Relaxed point defects in InSrLaO4 (Pmc21)

Each is one defect in a periodic cell, named by the atoms that it adds and removes. Nearby atoms may have rearranged, and its site needn't be the most stable one. Unless it was free, the lattice is the bulk crystal's, which may come from another functional.

Sr in place of one O atom (In12La12O47Sr13, charge +4), loosely relaxed in r2SCAN:
84
Lattice="0 6.0455 -10.0393 0 6.0455 10.0393 10.4834 6.0455 0" pbc="T T T"
La 1.752 8.038 -8.334
O 7.02 9.674 -8.077
O 0.041 6.936 -7.036
O 3.461 6.935 -7.035
Sr 8.704 11.037 -6.824
Sr 1.751 5.21 -6.684
O 5.24 8.949 -5.537
O 8.795 8.896 -5.523
O 1.751 8.903 -5.284
In 7.01 7.538 -5.06
In 3.533 7.579 -4.994
In 10.45 13.624 -4.994
O 5.257 6.148 -4.554
O 5.18 12.175 -4.587
O 8.729 12.192 -4.553
O 1.75 6.146 -4.422
La 8.706 10.137 -3.373
La 5.234 10.117 -3.32
La 1.75 4.075 -3.198
O 7 8.444 -3.14
O 3.551 8.441 -3.035
O 10.454 8.497 -3.01
La 1.752 10.135 -3.04
O 10.434 14.488 -3.036
Sr 1.75 7.167 -2.025
O 6.998 11.243 -2.033
O 3.497 11.301 -1.981
O 0.025 5.322 -1.906
O 3.478 5.32 -1.909
Sr 8.711 7.034 -1.861
Sr 5.275 13.078 -1.862
Sr 5.292 7.107 -1.79
Sr 8.692 13.155 -1.79
O 1.755 3.386 -0.488
O 8.457 8.967 -0.426
O 5.166 9.165 -0.383
O 5.536 15.008 -0.427
O 8.82 15.213 -0.382
In 3.978 4.175 -0.26
O 1.751 9.06 -0.317
In 10.008 10.233 -0.25
In 7.142 4.528 0.01
In 0.011 10.608 0.043
In 3.491 10.607 0.042
In 6.842 10.573 0.009
O 5.252 5.845 0.47
O 8.759 5.953 0.523
O 8.724 11.896 0.473
O 1.751 12.018 0.487
O 5.225 11.998 0.524
Sr 1.765 5.544 0.951
La 5.213 7.997 1.739
La 8.777 14.048 1.742
O 0.153 3.859 1.789
O 3.356 3.851 1.787
La 8.684 7.95 1.835
La 5.3 14 1.836
O 6.965 9.672 1.961
O 3.546 9.837 2.053
O 10.441 15.887 2.055
La 1.749 8.443 2.167
O 0.184 6.741 2.883
O 3.316 6.737 2.879
O 6.949 6.821 2.963
O 7.037 12.869 2.964
Sr 5.22 4.988 3.122
Sr 8.763 11.036 3.123
Sr 5.281 11.037 3.215
Sr 1.746 4.918 3.727
O 5.19 8.894 4.513
O 8.745 8.949 4.499
O 1.754 8.963 4.576
In 6.976 7.536 4.977
In 3.518 7.541 5.052
In 10.468 13.59 5.051
O 8.806 12.175 5.452
O 1.751 6.24 5.693
La 5.286 10.136 6.66
La 8.749 10.117 6.718
O 6.985 8.443 6.897
O 3.535 8.5 7.03
O 6.987 11.244 8.007
O 0.005 5.256 8.059
Sr 1.752 7.135 8.235

Sr in place of one O atom (In12La12O47Sr13, charge +3, atomic moments summing to 0.6 μB), loosely relaxed in r2SCAN:
84
Lattice="0 6.0455 -10.0393 0 6.0455 10.0393 10.4834 6.0455 0" pbc="T T T"
La 1.709 8.016 -8.331
O 6.996 9.732 -8.078
O 0.004 6.893 -7.032
O 3.475 6.928 -7.049
Sr 8.721 11.06 -6.799
Sr 1.75 5.179 -6.743
O 8.73 8.947 -5.488
O 5.219 8.983 -5.474
O 1.745 8.954 -5.406
In 3.51 7.598 -5.025
In 6.984 7.577 -5.04
In 10.437 13.642 -5.023
O 1.746 6.166 -4.46
O 5.217 6.165 -4.504
O 5.179 12.208 -4.526
O 8.74 12.207 -4.512
La 1.663 4.092 -3.29
La 5.205 10.108 -3.277
La 8.687 10.155 -3.308
La 1.753 10.137 -3.247
O 6.976 8.452 -3.091
O 10.452 8.471 -3.1
O 10.462 14.5 -3.066
O 3.496 8.408 -3.043
O 6.997 5.276 -2.043
Sr 1.678 7.149 -2.007
O 3.455 11.257 -2.007
O 6.99 11.273 -2.043
O 10.478 11.363 -1.949
Sr 5.298 13.035 -1.878
Sr 5.314 7.139 -1.787
Sr 8.727 7.098 -1.823
Sr 8.694 13.191 -1.791
O 3.421 5.127 -1.728
In 3.512 3.21 -0.679
O 1.378 3.096 -0.549
O 8.534 9.122 -0.443
O 5.176 9.211 -0.395
O 8.797 15.254 -0.396
O 1.775 8.941 -0.26
In 10.14 10.428 -0.092
In 7.073 4.618 0.017
In 3.475 10.598 0.037
In 6.888 10.606 0.008
In 10.477 16.62 0.03
O 8.794 5.98 0.495
O 1.701 11.924 0.501
O 5.249 11.999 0.509
O 8.692 11.983 0.482
Sr 3.243 5.825 0.6
O 5.508 6.178 0.554
O 3.423 3.776 1.689
La 5.262 14.068 1.745
La 8.708 7.982 1.785
La 8.726 14.08 1.755
O 0.019 3.742 1.9
La 5.313 8.172 1.868
O 7.001 9.762 2.001
La 1.687 8.355 2.11
O 3.501 9.833 2.061
O 10.435 15.86 2.061
O 3.412 6.761 2.879
O 0.054 6.82 2.965
O 6.995 6.861 3.048
O 6.98 12.913 2.989
Sr 5.289 5.002 3.217
Sr 5.236 11.125 3.247
Sr 8.721 11.066 3.187
Sr 1.672 4.93 3.389
O 5.168 8.94 4.577
O 1.777 8.967 4.559
O 8.744 8.981 4.554
In 3.499 7.535 5.04
In 7.002 7.569 5.028
In 10.42 13.588 5.017
O 1.755 6.194 5.549
O 8.739 12.201 5.491
La 5.29 10.174 6.736
La 8.741 10.153 6.748
O 6.975 8.47 6.929
O 3.471 8.507 7.11
O 0.001 5.2 8.02
Sr 1.65 6.999 8.18
O 5.595 9.083 9.505

Sr in place of one O atom (In12La12O47Sr13, charge +1, atomic moments summing to 0.4 μB), loosely relaxed in r2SCAN:
84
Lattice="0 6.0455 -10.0393 0 6.0455 10.0393 10.4834 6.0455 0" pbc="T T T"
La 1.727 8.055 -8.339
La 5.231 8.053 -8.325
O 6.99 9.764 -8.051
O 0.013 6.883 -7.022
O 3.477 6.876 -7.034
Sr 1.745 5.128 -6.775
Sr 8.734 11.088 -6.82
Sr 5.299 11.03 -6.731
O 8.704 8.977 -5.488
O 1.729 8.956 -5.353
O 5.227 8.971 -5.392
In 3.49 7.586 -5.025
In 6.976 7.577 -5.02
In 10.444 13.634 -5.013
O 1.744 6.155 -4.473
O 5.215 6.15 -4.503
O 5.187 12.208 -4.508
O 8.719 12.224 -4.542
La 1.661 4.109 -3.284
La 8.686 10.18 -3.301
La 1.75 10.103 -3.204
La 5.203 10.083 -3.224
O 6.979 8.434 -3.056
O 10.442 8.47 -3.118
O 3.48 8.374 -3.021
O 10.453 14.487 -3.047
O 7.029 5.306 -2.067
O 10.41 11.372 -2.07
O 3.466 11.281 -2.026
O 6.992 11.277 -2.049
Sr 1.66 7.123 -1.915
Sr 5.343 13.026 -1.907
O 3.455 5.039 -1.801
Sr 5.293 7.109 -1.796
Sr 8.728 7.155 -1.786
Sr 8.689 13.218 -1.778
In 3.508 2.938 -0.78
O 1.279 3.143 -0.547
O 1.761 9.12 -0.384
O 5.187 9.22 -0.439
O 8.593 9.216 -0.415
O 8.836 15.268 -0.386
In 7.106 4.625 0.008
In 0.012 10.598 0.023
In 3.474 10.642 0.025
In 6.911 10.606 0.012
In 10.238 10.614 -0.027
O 8.813 5.995 0.499
O 5.577 6.21 0.516
O 1.687 11.958 0.498
O 5.25 11.977 0.507
O 8.604 12.042 0.498
Sr 3.361 5.49 0.61
La 8.74 8.037 1.778
La 5.296 8.142 1.831
La 8.689 14.106 1.778
La 1.677 8.265 1.954
O 3.472 9.79 2.015
O 6.985 9.755 2.01
O 10.463 9.767 1.981
O 10.458 15.833 2.047
O 3.454 3.702 2.072
O 3.421 6.755 2.843
O 0.002 6.855 2.995
O 7 6.873 3.033
O 6.944 12.92 3.008
Sr 5.215 11.115 3.227
Sr 8.696 11.088 3.196
Sr 1.643 4.943 3.409
O 1.767 8.942 4.533
O 5.175 8.939 4.561
O 8.747 9 4.557
In 3.482 7.537 5.003
In 7.001 7.59 5.005
In 10.425 13.623 5.002
O 8.728 12.219 5.482
O 1.748 6.178 5.56
La 5.288 10.176 6.746
La 8.745 10.182 6.743
O 6.991 8.474 6.915
O 3.474 8.476 7.026
O 10.453 11.274 8.004
Sr 1.608 6.996 8.152
O 5.715 9.117 9.495

Sr in place of one In atom (In11La12O48Sr13, charge -1), loosely relaxed in r2SCAN:
84
Lattice="0 6.0455 -10.0393 0 6.0455 10.0393 10.4834 6.0455 0" pbc="T T T"
La 1.76 8.006 -8.247
O 6.99 9.703 -8.07
O 0.004 6.771 -7.008
O 3.519 6.829 -7.032
Sr 8.74 11.037 -6.843
O 8.753 8.934 -5.474
O 1.78 8.948 -5.415
O 5.255 8.952 -5.446
In 0.004 7.547 -5.022
In 6.988 7.542 -5.008
In 3.515 7.552 -5.014
O 1.799 6.144 -4.561
O 8.694 12.188 -4.562
O 5.249 6.132 -4.509
O 5.241 12.177 -4.51
La 1.754 4.105 -3.307
La 8.739 10.15 -3.305
La 1.75 10.132 -3.237
La 5.244 10.126 -3.246
O 0.004 8.437 -3.069
O 6.987 8.42 -3.064
O 0.005 2.397 -3.048
O 3.513 8.429 -3.047
O 0.005 5.324 -2.268
O 3.513 5.246 -2.034
O 7.001 5.269 -2.025
O 3.492 11.315 -2.025
O 6.98 11.292 -2.034
Sr 1.781 7.111 -1.833
Sr 5.252 7.098 -1.793
Sr 8.73 7.113 -1.79
Sr 5.239 13.144 -1.793
Sr 8.712 13.156 -1.833
O 1.74 9.211 -0.469
O 8.751 15.256 -0.467
O 1.94 3.036 -0.369
O 8.552 9.082 -0.369
O 5.198 9.197 -0.447
In 3.554 4.54 0.011
In 7.019 4.549 0.004
Sr 0.004 4.607 0.02
In 0.004 10.59 0.005
In 3.473 10.593 0.003
In 6.938 10.587 0.012
O 8.757 5.937 0.514
O 5.309 5.951 0.495
O 2 6.098 0.475
O 1.734 11.982 0.513
O 5.182 11.997 0.495
O 8.492 12.145 0.477
La 1.772 8.013 1.768
La 5.247 8.001 1.753
La 8.731 8.008 1.793
La 5.246 14.047 1.754
La 8.719 14.06 1.768
O 3.538 3.673 1.998
O 0.004 9.691 1.958
O 3.501 9.702 1.968
O 6.953 9.72 1.998
O 0.004 3.535 2.155
O 0.005 6.781 2.973
O 3.521 6.828 3.029
O 6.972 6.829 3.008
O 6.969 12.873 3.029
Sr 5.26 4.989 3.231
Sr 1.751 11.037 3.196
Sr 5.231 11.035 3.231
Sr 1.775 4.971 3.261
Sr 8.716 11.018 3.261
O 1.739 8.934 4.565
O 8.712 8.947 4.623
O 5.239 8.951 4.593
In 0.004 7.538 5.016
In 3.504 7.543 5.032
In 6.978 7.55 5.026
O 1.742 6.136 5.519
O 8.75 12.181 5.518
La 5.248 10.126 6.792
La 8.742 10.133 6.799
O 3.505 8.421 6.975
O 6.979 8.429 6.992
O 0.004 5.272 8.018
Sr 1.762 7.111 8.247
O 5.294 9.197 9.593

La in place of one O atom (In12La13O47Sr12, charge +1), relaxed in r2SCAN:
84
Lattice="0 6.0455 -10.0393 0 6.0455 10.0393 10.4834 6.0455 0" pbc="T T T"
La 5.274 8.049 -8.212
O 7.048 9.769 -8.06
O 3.5 6.902 -7.018
Sr 8.625 11.053 -6.634
O 5.306 8.986 -5.507
O 8.743 8.925 -5.415
O 1.811 9.015 -5.371
In 0.001 7.655 -5.231
In 3.593 7.601 -5.011
In 7.001 7.562 -4.979
O 5.321 6.192 -4.548
O 5.161 12.238 -4.548
O 2.125 5.997 -4.416
O 8.357 12.04 -4.416
La 5.253 10.215 -3.307
La 1.759 4.011 -3.192
La 8.724 10.055 -3.193
La 1.781 10.173 -3.186
O 3.591 8.491 -3.056
O 0 2.368 -3.021
O 0.001 8.39 -2.977
O 6.964 8.456 -3.024
O 0 5.268 -2.054
Sr 2.013 6.929 -2.083
Sr 8.47 12.972 -2.084
O 3.622 5.219 -1.965
O 6.955 5.324 -1.99
O 6.862 11.263 -1.964
O 3.528 11.371 -1.99
Sr 8.687 7.158 -1.803
Sr 5.289 7.182 -1.721
Sr 5.195 13.228 -1.721
In 0 8.241 -0.666
O 1.853 9.382 -0.541
O 8.631 15.427 -0.544
O 1.745 3.205 -0.414
O 8.739 9.25 -0.415
O 5.266 9.209 -0.316
In 6.88 4.617 0.031
In 0.001 4.677 0.027
In 3.604 10.663 0.03
In 3.504 4.594 0.058
In 6.98 10.638 0.058
La 0.001 11.072 0.262
O 1.826 5.952 0.528
O 8.658 11.996 0.528
O 5.217 5.996 0.57
O 8.539 6.233 0.561
O 5.267 12.042 0.569
O 1.944 12.28 0.561
La 1.837 2.152 1.797
La 5.209 8.049 1.829
La 8.648 8.197 1.796
La 1.761 8.023 1.871
La 8.723 14.067 1.871
O 0 3.703 2.016
O 3.513 3.712 2.033
O 3.436 9.77 1.98
O 6.971 9.757 2.033
O 0 9.762 2.145
O 3.463 6.85 3.03
O 6.984 6.901 3.021
O 7.02 12.896 3.03
O 0 6.83 3.052
Sr 5.242 5.048 3.216
Sr 5.242 11.094 3.215
Sr 1.75 5.038 3.3
Sr 8.734 11.082 3.301
Sr 1.859 11.053 3.406
O 5.179 8.985 4.532
O 1.742 8.926 4.624
O 8.674 9.015 4.669
In 6.891 7.599 5.027
In 0 7.527 5.077
In 3.482 7.563 5.059
O 1.754 6.158 5.572
O 8.729 12.203 5.572
La 5.231 10.215 6.733
La 8.703 10.172 6.854
O 3.52 8.457 7.015
O 6.893 8.49 6.982
O 0.001 5.336 7.998
Sr 1.797 7.16 8.237
O 5.217 9.21 9.723

La in place of one O atom (In12La13O47Sr12, charge +3), loosely relaxed in r2SCAN:
84
Lattice="0 6.0455 -10.0393 0 6.0455 10.0393 10.4834 6.0455 0" pbc="T T T"
La 5.262 8.01 -8.175
La 1.696 8.007 -8.134
O 6.942 9.748 -8.088
O 3.481 6.835 -6.986
O 10.454 12.884 -7.002
Sr 8.703 11.062 -6.817
Sr 1.725 5.079 -6.714
Sr 5.294 11.049 -6.688
O 1.717 8.908 -5.455
O 8.742 8.953 -5.506
O 5.241 8.944 -5.421
In 3.508 7.532 -4.98
In 7.01 7.552 -5.007
In 10.408 13.593 -5.002
O 1.705 6.153 -4.452
O 5.26 6.156 -4.479
O 5.142 12.213 -4.483
O 8.683 12.215 -4.52
La 1.734 10.064 -3.295
La 8.71 10.165 -3.308
La 1.717 4.162 -3.151
La 5.208 10.089 -3.241
O 0.001 2.44 -3.064
O 3.467 8.439 -3.057
O 7.017 8.463 -3.08
O 10.444 14.485 -3.072
O 7.015 5.291 -2.033
O 3.438 11.261 -2.042
O 7.021 11.261 -2.039
O 10.427 11.387 -1.974
Sr 5.381 12.989 -1.971
O 3.489 5.431 -1.944
Sr 1.68 7.175 -1.92
Sr 8.712 7.107 -1.807
Sr 5.32 7.211 -1.826
Sr 8.71 13.199 -1.777
In 3.389 2.379 -0.612
O 5.217 3.488 -0.475
O 1.704 3.741 -0.429
O 8.592 9.132 -0.424
O 5.168 9.276 -0.437
O 8.742 15.238 -0.367
O 1.728 9.036 -0.322
In 10.169 10.494 -0.051
In 7.128 4.64 0.021
In 0 10.567 0.04
In 6.9 10.622 0.021
In 3.465 10.692 0.033
La 3.615 5.194 0.378
O 8.816 5.976 0.51
O 5.602 6.256 0.47
O 1.645 11.941 0.51
O 8.708 12.003 0.512
O 5.304 12.052 0.479
La 8.692 7.984 1.796
La 5.261 8.16 1.812
La 8.712 14.079 1.792
O 0 3.683 1.925
O 3.488 3.662 2.042
La 1.734 8.263 1.961
O 6.992 9.75 1.998
O 3.483 9.832 2.029
O 10.44 15.798 2.06
O 3.425 6.664 2.638
O 0.057 6.829 2.947
O 6.984 12.887 3.029
O 6.952 6.87 3.051
Sr 8.732 11.059 3.19
Sr 5.241 11.071 3.3
Sr 1.682 4.961 3.362
O 1.795 8.907 4.548
O 5.134 8.915 4.604
O 8.714 8.974 4.553
In 6.977 7.611 5.028
In 10.446 13.639 4.99
In 3.476 7.557 5.054
O 1.769 6.17 5.529
O 8.783 12.222 5.496
La 8.712 10.156 6.733
La 5.225 10.217 6.885
O 6.951 8.474 6.977
O 3.436 8.474 7.147
Sr 1.531 6.868 8.008
O 10.428 11.184 8.004

La in place of one O atom (In12La13O47Sr12, charge +5), loosely relaxed in r2SCAN:
84
Lattice="0 6.0455 -10.0393 0 6.0455 10.0393 10.4834 6.0455 0" pbc="T T T"
La 1.75 7.97 -8.308
O 7.021 9.668 -8.079
O 0.045 6.939 -7.036
O 3.455 6.936 -7.036
Sr 8.699 11.037 -6.836
Sr 1.75 5.2 -6.664
O 5.235 8.947 -5.555
O 8.811 8.885 -5.55
O 1.751 8.867 -5.254
In 7.015 7.539 -5.072
In 3.541 7.572 -4.985
In 10.442 13.619 -4.985
O 5.27 6.15 -4.576
O 5.158 12.173 -4.606
O 8.716 12.196 -4.571
O 1.748 6.132 -4.418
La 8.693 10.145 -3.402
La 5.237 10.114 -3.332
La 1.752 4.08 -3.208
O 7.006 8.446 -3.157
O 3.56 8.441 -3.028
O 10.446 8.521 -2.994
O 10.424 14.489 -3.029
La 1.752 10.109 -2.942
O 3.494 5.332 -1.955
Sr 1.748 7.149 -2.029
O 7.003 11.232 -2.03
O 3.512 11.311 -1.974
O 0.011 5.334 -1.944
Sr 8.701 7.037 -1.861
Sr 5.285 13.078 -1.867
Sr 5.299 7.117 -1.795
Sr 8.684 13.167 -1.793
O 1.767 3.492 -0.442
O 8.44 8.941 -0.4
O 1.752 9.099 -0.361
O 5.162 9.161 -0.372
O 5.565 14.972 -0.4
O 8.824 15.21 -0.372
In 4.029 4.182 -0.331
In 9.963 10.261 -0.3
In 7.158 4.527 0.012
In 0.001 10.623 0.046
In 3.498 10.622 0.047
In 6.825 10.573 0.012
O 5.234 5.834 0.47
O 8.757 5.958 0.535
O 8.723 11.891 0.475
O 1.749 12.027 0.477
O 5.222 11.999 0.536
La 1.788 5.433 1.055
La 5.2 7.997 1.737
La 8.786 14.047 1.738
O 0.228 3.923 1.77
O 3.296 3.899 1.77
La 8.67 7.944 1.847
La 5.316 13.987 1.85
O 6.963 9.664 1.959
La 1.746 8.459 2.119
O 3.542 9.839 2.052
O 10.443 15.894 2.053
O 0.238 6.687 2.824
O 3.253 6.668 2.814
O 6.935 6.819 2.954
O 7.05 12.866 2.954
Sr 5.216 4.985 3.119
Sr 8.765 11.036 3.114
Sr 5.284 11.035 3.198
Sr 1.73 4.915 3.897
O 5.171 8.878 4.481
O 8.751 8.951 4.481
O 1.755 8.94 4.556
In 6.972 7.538 4.968
In 3.513 7.553 5.068
In 10.472 13.603 5.063
O 8.829 12.173 5.433
O 1.752 6.286 5.753
La 5.296 10.146 6.623
La 8.748 10.119 6.708
O 6.98 8.449 6.879
O 3.545 8.523 7.049
O 6.979 11.233 8.01
O 10.475 11.314 8.064
Sr 1.752 7.141 8.233

La in place of one O atom (In12La13O47Sr12, charge -1), loosely relaxed in r2SCAN:
84
Lattice="0 6.0455 -10.0393 0 6.0455 10.0393 10.4834 6.0455 0" pbc="T T T"
In 0.001 6.312 -9.446
La 1.84 8.153 -8.076
O 6.876 9.652 -8.058
O -0.001 6.72 -6.986
O 3.628 6.783 -6.968
Sr 8.649 11.018 -6.865
Sr 5.205 10.946 -6.745
O 2.053 9.055 -5.614
O 8.739 8.919 -5.515
O 5.312 8.925 -5.351
In 3.597 7.476 -4.994
In 6.986 7.53 -5.029
In 0.001 7.405 -4.792
O 1.879 6.021 -4.575
O 8.602 12.067 -4.576
O 5.329 6.086 -4.458
O 5.154 12.132 -4.458
La 1.873 10.148 -3.553
La 1.742 4.02 -3.284
La 8.741 10.064 -3.286
La 5.268 10.066 -3.193
O 0 2.302 -3.076
O 3.493 8.36 -3.072
O 7.049 8.374 -3.048
O -0.001 5.246 -2.079
O 3.483 5.229 -2.088
O 3.448 11.232 -2.069
O 7.001 11.274 -2.089
Sr 5.274 7.046 -1.864
Sr 5.209 13.092 -1.863
Sr 1.837 6.99 -1.798
Sr 8.7 7.079 -1.752
Sr 8.646 13.036 -1.799
O 1.764 3.21 -0.48
O 5.315 9.173 -0.548
O 8.719 9.253 -0.479
La 0 9.737 -0.519
O 2.135 8.956 -0.371
O 8.347 15.001 -0.371
In 0 4.486 -0.021
In 3.449 4.519 -0.047
In 6.835 4.524 0.009
In 3.649 10.571 0.01
In 7.035 10.563 -0.047
O 5.09 5.923 0.376
O 5.396 11.968 0.374
O 1.736 5.933 0.517
O 8.748 11.976 0.516
O 8.102 6.193 0.622
O 2.392 12.246 0.62
La 5.267 7.903 1.644
La 5.215 13.945 1.643
La 1.817 7.981 1.834
La 8.663 14.023 1.832
O 10.482 15.648 1.838
O 3.572 3.676 1.924
O 6.91 9.721 1.924
O -0.001 3.715 2.013
La 8.641 8.154 1.966
O 3.605 9.654 1.982
O -0.001 6.825 2.995
O 3.562 6.804 2.989
O 6.919 12.848 2.99
Sr 1.763 5.07 3.095
O 6.854 6.784 3.069
Sr 8.719 11.115 3.094
Sr 1.833 11.018 3.174
Sr 5.278 10.946 3.294
O 8.429 9.056 4.426
O 1.744 8.919 4.525
O 5.171 8.926 4.688
In 0 7.535 4.994
In 3.496 7.531 5.009
In 6.886 7.477 5.044
O 1.773 6.142 5.394
O 8.71 12.187 5.394
La 8.612 10.149 6.485
La 5.215 10.066 6.846
O 3.435 8.375 6.991
O 6.99 8.361 6.966
O 0.001 5.022 7.635
O 7.036 11.232 7.97
Sr 1.784 7.08 8.289
O 5.168 9.174 9.492

La in place of one O atom (In12La13O47Sr12, charge +2, atomic moments summing to 0.4 μB), loosely relaxed in r2SCAN:
84
Lattice="0 6.0455 -10.0393 0 6.0455 10.0393 10.4834 6.0455 0" pbc="T T T"
La 1.694 7.991 -8.165
La 5.259 7.994 -8.169
O 6.938 9.74 -8.087
O 3.477 6.822 -6.989
O 10.461 12.881 -6.997
Sr 8.707 11.073 -6.83
Sr 5.291 11.055 -6.711
O 8.716 8.968 -5.507
O 1.724 8.922 -5.429
O 5.233 8.938 -5.432
In 3.488 7.524 -4.978
In 7.001 7.55 -4.995
In 10.425 13.6 -4.995
O 5.248 6.15 -4.478
O 1.708 6.151 -4.462
O 5.174 12.201 -4.49
O 8.687 12.228 -4.535
La 8.718 10.18 -3.307
La 1.718 4.14 -3.155
La 1.738 10.076 -3.247
La 5.212 10.074 -3.244
O 7.008 8.458 -3.066
O 10.454 8.478 -3.08
O 10.434 14.501 -3.063
O 3.472 8.431 -3.048
O 7.02 5.311 -2.029
O 3.469 5.403 -1.965
O 7.034 11.249 -2.041
O 3.461 11.282 -2.045
O 10.425 11.375 -2.023
Sr 5.422 12.973 -2.008
Sr 1.661 7.177 -1.883
Sr 8.706 7.146 -1.778
Sr 5.3 7.187 -1.82
Sr 8.724 13.204 -1.77
O 5.27 3.446 -0.532
O 1.676 3.512 -0.515
O 1.737 9.161 -0.392
O 8.681 9.201 -0.394
O 5.196 9.253 -0.434
O 8.743 15.251 -0.371
In 7.099 4.633 0.016
In 6.937 10.61 0.026
In 10.282 10.631 0.001
In 3.473 10.7 0.025
In 10.474 16.637 0.033
La 3.501 5.158 0.347
O 8.782 5.987 0.521
O 5.516 6.216 0.487
O 1.628 11.98 0.498
O 5.312 12.015 0.496
O 8.651 12.034 0.521
La 8.708 8.023 1.793
La 5.264 8.15 1.816
La 8.717 14.086 1.793
La 1.71 8.214 1.879
O 0.014 3.682 1.958
O 3.476 3.656 2.047
O 6.992 9.741 2.014
O 3.467 9.803 2.004
O 10.453 15.791 2.041
O 3.438 6.723 2.796
O 0.03 6.852 2.984
O 6.961 6.866 3.033
O 6.972 12.882 3.038
Sr 8.726 11.075 3.196
Sr 1.724 11.085 3.314
Sr 5.231 11.052 3.295
Sr 1.668 4.981 3.368
O 8.727 8.983 4.543
O 1.791 8.917 4.583
O 5.15 8.925 4.622
In 3.474 7.548 5.031
In 6.989 7.617 5.008
In 10.442 13.653 4.992
O 8.761 12.228 5.491
O 1.758 6.159 5.553
La 8.712 10.18 6.733
La 5.232 10.197 6.891
O 6.982 8.474 6.964
O 3.464 8.445 7.15
Sr 1.514 6.915 8.026
O 10.406 11.229 8.004
In 3.461 8.357 9.441

La in place of one O atom (In12La13O47Sr12, charge +4, atomic moments summing to 0.8 μB), loosely relaxed in r2SCAN:
84
Lattice="0 6.0455 -10.0393 0 6.0455 10.0393 10.4834 6.0455 0" pbc="T T T"
La 1.684 7.997 -8.13
La 5.277 8.005 -8.131
O 6.948 9.752 -8.087
O 3.481 6.825 -6.979
O 10.457 12.898 -6.997
Sr 8.71 11.07 -6.812
Sr 1.731 5.076 -6.683
Sr 5.294 11.06 -6.714
O 5.241 8.94 -5.451
O 8.738 8.96 -5.511
O 1.72 8.915 -5.448
In 3.501 7.536 -4.982
In 7.013 7.55 -5.003
In 10.415 13.607 -4.994
O 5.254 6.155 -4.456
O 5.139 12.205 -4.507
O 8.692 12.225 -4.511
O 1.701 6.153 -4.429
La 1.74 10.094 -3.278
La 5.21 10.078 -3.259
La 8.712 10.167 -3.319
La 1.712 4.148 -3.154
O 3.478 8.447 -3.059
O 7.012 8.47 -3.086
O 10.461 8.497 -3.081
O 10.443 14.502 -3.067
O 3.444 11.297 -2.05
O 7.001 5.273 -2.009
O 7.045 11.246 -2.035
Sr 5.438 12.965 -2.014
O 0.008 5.331 -1.902
O 3.455 5.395 -1.919
Sr 1.69 7.2 -1.928
Sr 8.689 7.112 -1.806
Sr 5.312 7.202 -1.83
Sr 8.735 13.201 -1.769
In 3.442 2.376 -0.639
O 1.657 3.425 -0.468
O 5.214 3.413 -0.462
O 8.576 9.118 -0.408
O 5.176 9.275 -0.434
O 8.748 15.241 -0.361
O 1.731 9.101 -0.337
In 7.149 4.64 0.036
In 10.149 10.466 -0.043
In 0.007 10.591 0.035
In 6.89 10.634 0.025
In 3.47 10.688 0.015
La 3.57 5.191 0.384
O 1.703 12.041 0.447
O 5.247 12.111 0.427
O 8.824 5.99 0.518
O 5.573 6.205 0.465
O 8.684 12.002 0.516
La 8.68 7.999 1.808
La 5.27 8.16 1.797
La 8.731 14.089 1.791
O 0.021 3.723 1.915
O 3.473 3.622 2.004
La 1.73 8.288 1.959
O 3.488 9.837 2.02
O 6.973 9.773 1.997
O 10.455 15.842 2.048
O 3.401 6.638 2.537
O 0.064 6.849 2.947
O 6.944 6.876 3.039
O 6.986 12.884 3.031
Sr 8.729 11.075 3.188
Sr 5.233 11.051 3.329
Sr 1.676 4.972 3.37
O 8.717 8.976 4.532
O 1.822 8.91 4.576
O 5.111 8.914 4.645
In 6.988 7.62 5.012
In 10.438 13.645 4.985
In 3.474 7.552 5.101
O 1.771 6.186 5.534
O 8.779 12.228 5.496
La 8.714 10.161 6.723
La 5.24 10.214 6.888
O 6.968 8.478 6.963
O 3.451 8.428 7.233
Sr 1.473 6.905 8.035
O 10.414 11.2 8.008

In in place of one O atom (In13La12O47Sr12, charge +1), loosely relaxed in r2SCAN:
84
Lattice="0 6.0455 -10.0393 0 6.0455 10.0393 10.4834 6.0455 0" pbc="T T T"
La 1.813 7.992 -8.324
O 7.006 9.739 -8.043
O 3.521 6.81 -7.033
O 0.001 7.098 -6.824
Sr 5.23 10.992 -6.779
Sr 8.742 11.104 -6.752
O 2.311 9.164 -5.52
O 5.373 8.936 -5.404
O 8.76 8.955 -5.446
In 3.622 7.539 -5.003
In 7.016 7.554 -4.989
O 1.877 5.99 -4.45
O 5.281 6.122 -4.494
O 8.598 12.039 -4.458
O 5.198 12.166 -4.496
In 10.479 12.953 -4.008
La 1.823 10.154 -3.348
La 1.777 3.986 -3.164
La 8.702 10.033 -3.169
La 5.225 10.096 -3.237
O 3.514 8.375 -3.011
O 7.004 8.404 -2.988
O 10.48 8.395 -3.011
O 10.48 11.467 -2.068
O 3.536 5.228 -1.971
O 3.455 11.285 -2.009
O 6.946 11.274 -1.972
Sr 8.766 7.038 -1.794
Sr 5.297 7.068 -1.798
Sr 5.185 13.112 -1.8
Sr 1.95 7.085 -1.586
Sr 8.531 13.135 -1.581
O 1.696 3.171 -0.452
O 1.715 9.176 -0.378
O 5.19 9.161 -0.438
O 8.784 9.215 -0.448
O 8.764 15.221 -0.369
In 3.551 4.513 0.012
In 7.001 4.529 0.022
In 3.481 10.576 0.019
In 6.932 10.559 0.011
In 10.482 10.627 0.029
In 10.481 16.619 0.005
O 5.264 5.941 0.493
O 8.764 5.967 0.505
O 1.718 12.013 0.5
O 5.216 11.986 0.492
O 1.746 5.93 0.576
O 8.739 11.976 0.579
La 8.666 7.993 1.72
La 5.203 7.977 1.763
La 5.276 14.022 1.762
O 3.529 3.625 1.911
La 1.727 8.098 1.859
O 6.95 9.672 1.912
La 8.753 14.144 1.865
O 0 3.625 2.045
O 3.471 9.74 1.993
O 0.001 9.802 2.02
O 6.956 6.81 3.005
O 0.001 6.877 3.02
O 3.512 6.869 3.005
O 6.967 12.913 3.003
Sr 1.843 5.113 3.133
Sr 8.639 11.159 3.129
Sr 5.248 10.993 3.261
Sr 1.739 11.102 3.291
In 0 2.98 4.305
O 8.171 9.16 4.514
O 5.106 8.936 4.635
O 1.722 8.958 4.602
In 0 7.539 5.05
In 6.858 7.536 5.036
In 3.462 7.554 5.052
O 1.782 6.193 5.547
O 8.696 12.237 5.542
La 8.655 10.156 6.684
La 5.253 10.096 6.804
O 6.967 8.376 7.027
O 3.478 8.404 7.053
O 10.479 11.174 7.976
O 7.026 11.284 8.033
Sr 1.712 7.037 8.242
O 5.293 9.159 9.601
